Relaxed structures from a DFT study of an O vacancy near the interface of amorphous SiO2 on monolayer MoS2

They can include metastable forms and reference structures, such as a clean host or a free molecule. Learned potentials proposed many of the starting structures, and made any amorphous part.

A reaction's end (H9Mo16O85S32Si41, charge +1), relaxed in r2SCAN+rVV10:
183
Lattice="12.6898 0 0 0 10.9897 0 0 0 22.2049" pbc="T T T"
S 0.888 0.148 1.54
S 10.407 0.147 1.543
S 4.06 0.154 1.539
S 7.231 0.151 1.538
S 2.478 2.905 1.536
S 5.648 2.898 1.538
S 8.82 2.897 1.532
S 11.996 2.903 1.528
S 4.06 5.644 1.541
S 7.227 5.636 1.541
S 0.894 5.658 1.536
S 10.41 5.651 1.534
S 5.646 8.396 1.537
S 8.823 8.404 1.535
S 2.485 8.396 1.569
S 11.984 8.396 1.551
Mo 0.894 1.984 3.088
Mo 4.063 1.986 3.094
Mo 7.235 1.983 3.095
Mo 10.408 1.989 3.087
Mo 2.475 4.734 3.099
Mo 5.644 4.726 3.098
Mo 8.824 4.727 3.089
Mo 11.995 4.741 3.084
Mo 0.884 7.48 3.105
Mo 4.068 7.471 3.101
Mo 7.24 7.476 3.083
Mo 10.401 7.48 3.097
Mo 2.479 10.235 3.105
Mo 5.646 10.23 3.098
Mo 8.812 10.224 3.1
Mo 11.996 10.226 3.105
S 10.396 0.155 4.642
S 8.822 2.9 4.649
S 12.002 2.918 4.624
S 7.238 5.645 4.645
S 10.403 5.643 4.644
S 5.662 8.386 4.638
S 8.809 8.387 4.647
S 0.895 0.159 4.656
S 4.064 0.163 4.655
S 7.228 0.155 4.657
S 2.474 2.899 4.652
S 5.649 2.897 4.655
S 0.883 5.648 4.656
S 4.063 5.642 4.659
S 2.478 8.396 4.657
S 11.986 8.392 4.663
H 11.032 1.06 6.65
H 4.72 8.643 6.89
O 11.761 1.264 7.255
H 11.894 6.715 7.275
O 4.465 9.413 7.409
O 11.172 3.907 7.736
H 10.156 8.298 7.663
O 9.595 9.088 7.7
O 11.102 6.614 7.814
O 7.075 9.769 7.956
Si 12.051 2.595 8.082
Si 5.543 10.033 8.435
O 5.136 0.605 8.602
Si 10.894 5.244 8.662
Si 8.323 9.025 8.685
O 2.959 2.143 8.802
O 7.992 7.497 9.114
Si 1.427 2.341 9.235
O 9.365 5.237 9.176
O 5.408 3.084 9.346
Si 4.448 1.798 9.426
O 6.652 5.289 9.43
O 11.321 2.154 9.708
O 0.846 0.869 9.752
O 11.984 5.09 9.842
Si 8.047 6.031 9.756
H 10.359 2.197 9.916
O 5.493 9.335 9.892
O 8.628 9.835 10.062
Si 5.519 4.44 10.215
O 4.059 5.119 10.218
O 1.256 3.417 10.448
O 11.139 10.618 10.412
Si 12.13 0.874 10.536
O 1.649 6.013 10.476
O 3.676 7.624 10.674
Si 0.576 4.857 10.797
O 4.314 1.514 11.016
Si 3.155 6.164 11.044
Si 9.617 10.618 11.019
O 9.191 1.231 11.08
Si 4.487 8.931 11.071
O 3.395 10.105 11.302
O 8.134 5.986 11.372
O 5.862 4.271 11.796
O 12.386 1.369 12.039
O 10.566 5.945 12.022
Si 3.701 0.49 12.104
O 9.18 3.609 12.157
O 6.99 2.072 12.339
Si 8.608 2.104 12.359
O 0.178 4.964 12.37
Si 9.153 5.24 12.37
O 5.395 8.718 12.401
O 0.738 10.037 12.531
O 9.618 10.022 12.518
O 2.326 1.141 12.649
O 3.163 5.927 12.654
O 12.521 7.582 12.767
Si 0.833 0.619 12.941
Si 6.047 3.223 13.006
Si 11.871 6.118 12.963
O 4.741 0.088 13.282
Si 0.703 8.728 13.486
O 4.639 2.723 13.636
Si 5.717 9.807 13.565
O 7.242 10.316 13.55
O 9.06 1.277 13.686
O 2.225 8.186 13.681
Si 8.799 10.65 13.792
O 8.855 5.536 13.915
Si 2.791 6.7 14.034
O 6.876 3.819 14.272
O 0.45 0.837 14.473
O 11.374 5.999 14.497
O 1.592 5.977 14.879
O 4.139 6.805 14.934
O 0.068 9.232 14.901
O 5.451 9.12 14.987
O 2.785 3.792 15.133
Si 9.858 6.011 15.095
Si 4.03 2.795 15.151
O 9.339 10.04 15.161
O 9.25 7.439 15.539
Si 0.266 10.681 15.614
O 3.527 1.353 15.673
Si 6.743 3.617 15.884
Si 1.794 4.764 15.949
Si 4.787 7.946 15.88
O 5.164 3.377 16.16
O 9.882 4.963 16.319
Si 9.214 8.874 16.279
O 7.572 2.299 16.363
O 0.489 3.904 16.424
O 11.726 0.167 16.493
O 1.621 10.663 16.48
O 7.325 4.868 16.74
O 3.626 8.636 16.772
Si 2.667 0.818 16.939
O 5.926 7.394 16.909
O 7.838 9.146 17.112
O 10.505 8.879 17.23
O 2.47 5.353 17.303
Si 8.78 4.871 17.507
O 9.58 1.094 17.561
O 1.88 2.034 17.648
Si 11.131 0.804 17.848
Si 8.312 2.05 17.801
Si 0.591 3.021 17.813
O 3.658 0.083 17.975
Si 6.656 8.407 17.972
O 11.959 2.166 18.168
Si 3.836 9.469 18.153
O 8.871 3.486 18.331
O 9.074 6.112 18.468
O 5.427 9.327 18.55
H 6.717 0.732 18.713
O 12.657 8.506 18.7
Si 11.133 9.058 18.712
O 7.29 1.478 18.909
Si 2.109 5.213 18.898
O 0.95 4.06 19.002
O 11.215 10.664 19.018
O 2.695 8.934 19.16
O 7.39 7.823 19.285
O 1.558 6.595 19.482
H 3.896 4.032 19.554
Si 8.857 7.202 19.648
Si 1.303 8.182 19.579
O 10.096 8.26 19.683
O 3.426 4.844 19.758
O 8.829 6.542 21.115
O 0.906 8.658 21.067
H 8.056 6.035 21.382
H 1.601 8.66 21.737

A reaction's end (H9Mo16O85S32Si41, charge +1), relaxed in HSE06+D3(BJ):
183
Lattice="12.6898 0 0 0 10.9897 0 0 0 22.2049" pbc="T T T"
S 0.896 0.133 1.54
S 4.064 0.136 1.54
S 7.236 0.132 1.538
S 10.41 0.128 1.541
S 2.481 2.887 1.539
S 5.653 2.881 1.539
S 8.824 2.88 1.531
S 12.002 2.887 1.532
S 0.895 5.635 1.54
S 4.064 5.625 1.542
S 7.231 5.619 1.544
S 10.416 5.631 1.537
S 5.651 8.377 1.539
S 8.827 8.386 1.536
S 11.989 8.374 1.546
S 2.489 8.377 1.569
Mo 0.898 1.966 3.072
Mo 4.068 1.968 3.075
Mo 7.24 1.964 3.075
Mo 10.412 1.972 3.065
Mo 2.479 4.716 3.082
Mo 5.649 4.708 3.08
Mo 8.828 4.709 3.07
Mo 11.998 4.72 3.073
Mo 0.888 7.461 3.083
Mo 4.071 7.452 3.081
Mo 7.246 7.458 3.066
Mo 10.405 7.462 3.077
Mo 2.483 10.217 3.086
Mo 5.651 10.213 3.078
Mo 8.815 10.204 3.081
Mo 12.004 10.205 3.078
S 0.896 0.139 4.617
S 4.068 0.147 4.613
S 7.233 0.137 4.616
S 10.409 0.136 4.591
S 2.48 2.88 4.614
S 5.654 2.877 4.616
S 8.827 2.882 4.609
S 12.004 2.89 4.595
S 0.888 5.631 4.619
S 4.067 5.624 4.62
S 7.243 5.627 4.608
S 10.405 5.627 4.604
S 2.481 8.377 4.616
S 5.665 8.367 4.597
S 8.815 8.369 4.608
S 11.991 8.375 4.619
H 11.012 1.012 6.438
H 4.811 8.78 6.745
O 11.331 1.208 7.333
H 11.896 6.754 7.295
O 4.513 9.473 7.339
O 11.029 3.958 7.692
H 10.134 8.239 7.656
O 9.577 9.028 7.67
O 11.062 6.637 7.755
O 7.104 9.79 7.947
Si 11.555 2.532 8.135
H 0.589 2.706 8.06
Si 5.573 10.044 8.407
O 5.206 0.619 8.621
Si 10.835 5.302 8.644
Si 8.334 9.029 8.685
O 3.033 2.117 8.85
O 7.934 7.526 9.138
O 9.33 5.314 9.186
Si 1.537 2.279 9.329
O 5.458 3.082 9.427
Si 4.532 1.781 9.481
O 6.619 5.317 9.486
O 0.833 0.881 9.71
O 11.385 2.268 9.699
O 11.993 5.153 9.75
Si 8.008 6.073 9.792
O 5.466 9.307 9.832
O 8.67 9.823 10.049
O 1.236 3.463 10.349
Si 5.522 4.447 10.289
O 4.041 5.077 10.27
O 1.659 6.032 10.443
O 11.12 10.721 10.408
Si 12.076 1.004 10.49
Si 0.555 4.904 10.731
O 3.718 7.59 10.706
O 4.345 1.471 11.05
Si 9.603 10.662 11.017
O 9.063 1.208 11.115
Si 3.148 6.152 11.064
Si 4.519 8.914 11.055
O 3.419 10.072 11.31
O 8.116 6.008 11.402
O 5.85 4.296 11.87
O 12.433 1.415 11.998
O 10.545 5.923 12.007
Si 3.713 0.447 12.126
O 9.136 3.614 12.194
O 0.161 4.981 12.299
O 6.965 2.102 12.442
Si 8.583 2.103 12.383
Si 9.131 5.235 12.382
O 5.468 8.741 12.354
O 0.718 10.026 12.522
O 9.633 10.03 12.507
O 2.331 1.103 12.631
O 3.103 5.915 12.667
O 12.479 7.582 12.771
Si 0.822 0.61 12.906
Si 11.849 6.109 12.937
Si 6.043 3.261 13.091
O 4.74 0.058 13.309
Si 0.666 8.727 13.483
Si 5.754 9.8 13.551
O 7.264 10.329 13.559
O 9.075 1.281 13.705
O 4.642 2.745 13.718
O 2.174 8.163 13.694
Si 8.825 10.656 13.783
O 8.853 5.555 13.925
Si 2.752 6.688 14.049
O 0.429 0.838 14.435
O 6.852 3.881 14.352
O 11.377 5.953 14.472
O 1.579 5.955 14.913
O 4.114 6.799 14.919
O 5.481 9.072 14.946
O 0.045 9.249 14.894
Si 9.872 6.002 15.093
O 9.355 10.029 15.149
Si 4.048 2.812 15.233
O 2.8 3.799 15.225
O 9.304 7.438 15.542
Si 0.263 10.7 15.589
O 3.56 1.366 15.744
Si 4.79 7.932 15.85
Si 6.747 3.643 15.955
Si 1.787 4.769 16.006
O 5.175 3.394 16.245
O 9.889 4.966 16.325
Si 9.23 8.873 16.268
O 7.579 2.321 16.408
O 1.628 10.677 16.435
O 11.749 0.193 16.497
O 0.496 3.893 16.479
O 3.642 8.647 16.732
O 7.345 4.877 16.82
O 5.917 7.374 16.884
Si 2.664 0.803 16.965
O 7.839 9.117 17.081
O 10.502 8.896 17.241
O 2.43 5.389 17.359
Si 8.821 4.868 17.538
O 9.592 1.087 17.571
O 1.87 2.001 17.69
Si 8.342 2.057 17.826
Si 11.143 0.803 17.856
Si 0.599 3.003 17.858
Si 6.658 8.382 17.94
O 3.623 0.04 18.009
Si 3.837 9.43 18.139
O 11.96 2.16 18.204
O 8.928 3.481 18.35
O 9.139 6.091 18.512
O 5.429 9.293 18.529
O 12.649 8.491 18.726
Si 11.133 9.06 18.72
H 6.751 0.758 18.758
O 7.333 1.493 18.951
Si 2.088 5.214 18.951
O 11.231 10.662 19.021
O 0.965 4.031 19.051
O 2.707 8.843 19.126
O 7.399 7.79 19.244
H 3.941 4.106 19.532
O 1.5 6.568 19.564
Si 1.297 8.165 19.595
Si 8.866 7.204 19.652
O 10.089 8.275 19.691
O 3.425 4.869 19.789
O 8.805 6.58 21.132
O 0.95 8.713 21.07
H 8.033 6.073 21.39
H 1.654 8.691 21.724

A reaction's end (H9Mo16O85S32Si41, charge +1), relaxed in HSE06+D3(BJ):
183
Lattice="12.6898 0 0 0 10.9897 0 0 0 22.2049" pbc="T T T"
S 0.855 0.262 1.486
S 4.033 0.271 1.483
S 7.205 0.266 1.493
S 10.375 0.26 1.498
S 2.444 3.023 1.487
S 5.622 3.016 1.493
S 8.79 3.014 1.491
S 11.962 3.019 1.483
S 0.86 5.769 1.495
S 4.03 5.755 1.497
S 7.197 5.75 1.509
S 10.382 5.763 1.501
S 2.455 8.503 1.522
S 5.62 8.505 1.494
S 8.794 8.513 1.496
S 11.95 8.505 1.507
Mo 0.861 2.097 3.019
Mo 4.032 2.102 3.021
Mo 7.206 2.097 3.032
Mo 10.377 2.102 3.023
Mo 2.444 4.848 3.035
Mo 5.613 4.84 3.039
Mo 8.795 4.84 3.034
Mo 11.965 4.851 3.027
Mo 0.852 7.593 3.039
Mo 4.037 7.582 3.035
Mo 7.212 7.59 3.028
Mo 10.372 7.593 3.04
Mo 2.45 10.349 3.025
Mo 5.616 10.346 3.026
Mo 8.783 10.336 3.037
Mo 11.967 10.338 3.036
S 11.97 3.023 4.541
S 5.626 8.504 4.55
S 0.873 0.268 4.558
S 4.029 0.283 4.554
S 7.196 0.267 4.571
S 10.371 0.269 4.557
S 2.442 3.009 4.563
S 5.615 3.007 4.57
S 8.794 3.01 4.569
S 0.853 5.762 4.574
S 4.029 5.756 4.577
S 7.207 5.758 4.569
S 10.376 5.755 4.569
S 2.447 8.515 4.567
S 8.782 8.504 4.571
S 11.959 8.509 4.579
H 11.193 0.967 6.593
H 4.827 9.121 6.581
O 11.974 1.229 7.097
H 11.998 6.535 7.207
O 4.569 9.773 7.241
O 11.348 3.819 7.714
H 10.206 8.244 7.701
O 9.626 9.014 7.744
O 11.267 6.499 7.828
Si 12.078 2.44 8.127
O 7.115 9.703 8.056
Si 5.586 10.061 8.448
Si 11.021 5.123 8.655
Si 8.363 8.924 8.738
O 5.341 0.619 8.886
O 2.994 1.885 8.905
O 9.49 5.165 9.149
O 8.044 7.384 9.111
Si 1.475 2.273 9.212
O 5.231 3.203 9.38
O 6.813 5.126 9.434
Si 4.505 1.799 9.57
O 11.446 2.007 9.595
Si 8.174 5.92 9.745
O 5.253 9.126 9.72
O 0.881 0.653 9.834
O 12.063 4.952 9.875
O 8.649 9.675 10.144
H 1.525 10.972 10.131
Si 5.574 4.514 10.258
O 4.308 5.501 10.251
O 1.745 5.815 10.429
O 1.318 3.26 10.489
O 11.12 10.523 10.518
Si 12 0.856 10.553
Si 0.643 4.72 10.824
O 3.295 7.803 10.86
Si 4.338 8.992 11.018
Si 3.153 6.23 11.086
Si 9.583 10.52 11.1
O 9.115 1.093 11.161
O 4.367 1.648 11.177
O 3.388 10.307 11.195
O 8.243 5.89 11.362
O 5.835 4.261 11.839
O 12.385 1.338 12.028
O 10.653 5.84 12.03
Si 3.705 0.58 12.184
O 9.236 3.519 12.218
O 5.328 8.802 12.286
Si 8.617 2.034 12.397
O 6.999 2.086 12.404
O 0.27 4.911 12.393
Si 9.238 5.145 12.382
O 9.593 9.923 12.599
O 0.793 10.014 12.555
O 2.291 1.165 12.693
O 3.148 5.903 12.677
O 12.572 7.538 12.762
Si 0.806 0.603 12.964
Si 11.942 6.061 12.968
Si 6.061 3.234 13.057
O 4.667 0.045 13.356
Si 0.721 8.694 13.505
Si 5.683 9.776 13.537
O 7.198 10.297 13.538
O 9.043 1.214 13.74
O 4.674 2.706 13.723
O 2.225 8.141 13.753
Si 8.758 10.598 13.831
O 8.931 5.493 13.914
Si 2.779 6.645 14.071
O 6.876 3.863 14.312
O 0.377 0.814 14.478
O 11.433 5.979 14.499
O 1.593 5.91 14.915
O 5.459 8.993 14.91
O 0.059 9.211 14.896
O 4.128 6.72 14.96
Si 9.917 5.984 15.095
Si 4.084 2.792 15.243
O 2.823 3.762 15.229
O 9.259 10 15.215
O 9.291 7.402 15.538
Si 0.268 10.651 15.619
O 3.607 1.348 15.772
Si 6.785 3.636 15.919
Si 4.79 7.878 15.866
Si 1.801 4.725 16.011
O 5.215 3.397 16.231
O 9.946 4.952 16.329
Si 9.192 8.815 16.306
O 7.612 2.312 16.376
O 1.663 10.648 16.411
O 0.512 3.841 16.478
O 11.763 0.104 16.551
O 3.648 8.613 16.736
O 7.393 4.872 16.772
O 5.907 7.324 16.907
Si 2.691 0.77 16.971
O 7.814 9.047 17.142
O 10.472 8.849 17.265
O 2.435 5.346 17.366
Si 8.853 4.856 17.52
O 9.602 1.068 17.564
O 1.881 1.955 17.695
Si 8.356 2.046 17.805
Si 11.141 0.759 17.883
Si 0.609 2.956 17.862
Si 6.633 8.312 17.992
O 3.634 10.985 18.019
O 11.973 2.111 18.21
Si 3.824 9.382 18.153
O 8.942 3.468 18.333
O 9.146 6.084 18.493
O 5.403 9.222 18.575
H 6.778 0.734 18.745
O 12.619 8.458 18.721
Si 11.102 9.022 18.743
O 7.332 1.494 18.921
Si 2.081 5.18 18.957
O 0.971 3.985 19.054
O 2.672 8.807 19.118
O 11.193 10.624 19.054
O 7.368 7.712 19.294
O 1.468 6.531 19.549
H 3.919 4.076 19.605
Si 1.265 8.128 19.592
Si 8.855 7.151 19.672
O 10.062 8.242 19.719
O 3.412 4.86 19.812
O 8.818 6.487 21.131
O 0.913 8.676 21.06
H 8.015 6.056 21.431
H 1.612 8.674 21.722
